Relaxed point defects in V8C7 (P4332)

Each is one defect in a periodic cell, named by the atoms that it adds and removes. Nearby atoms may have rearranged, and its site needn't be the most stable one. Unless it was free, the lattice is the bulk crystal's, which may come from another functional.

Se in place of one C atom (C27SeV32), relaxed in LDA:
60
Lattice="8.1812 0 0 0 8.1812 0 8.1812 8.1812 8.1812" pbc="T T T"
V 1.07 7.17 0.899
C 5.113 1.028 1.017
C 3.098 3.045 1.014
V 4.98 3.028 1.02
C 5.153 5.092 1.029
C 9.207 5.117 1.039
V 7.208 5.258 1.046
C 3.065 7.17 1.033
V 5.091 7.181 1.008
C 9.204 9.191 1.036
V 3.056 5.15 1.052
C 7.186 7.153 1.058
V 7.174 9.048 1.071
V 1.207 3.047 1.206
V 3.052 9.155 1.179
V 5.136 5.073 2.92
V 9.187 4.991 3.034
V 5.135 9.219 3.045
C 5.119 3.073 3.065
C 9.168 3.071 3.059
C 7.158 5.118 3.063
C 11.257 5.126 3.08
V 3.214 7.115 3.092
C 5.113 7.126 3.1
V 7.012 7.135 3.112
C 7.161 9.194 3.056
C 11.221 9.168 3.074
V 9.156 9.328 3.056
V 3.108 11.276 3.101
V 7.098 11.268 3.188
V 9.21 11.234 4.939
V 11.2 9.181 4.968
C 9.204 5.144 5.082
V 11.105 5.144 5.068
V 7.303 5.158 5.082
C 7.151 7.146 5.1
C 11.25 7.164 5.109
V 7.17 9.175 5.076
C 9.201 9.187 5.11
C 13.255 9.197 5.134
V 13.248 11.091 5.106
C 7.113 11.278 5.071
C 11.257 11.257 5.121
V 9.221 7.192 5.236
V 13.272 7.307 5.153
V 6.976 11.296 6.959
V 11.432 11.449 7.111
C 11.294 13.337 7.13
V 11.31 15.22 7.14
V 15.3 15.307 7.132
C 9.239 7.168 7.156
C 13.289 7.161 7.153
V 9.019 9.021 7.179
V 13.428 9.207 7.199
C 15.31 9.212 7.181
Se 9.204 11.214 7.194
C 13.294 11.252 7.155
C 7.151 13.287 7.151
V 9.198 13.469 7.174
V 13.341 13.302 7.317
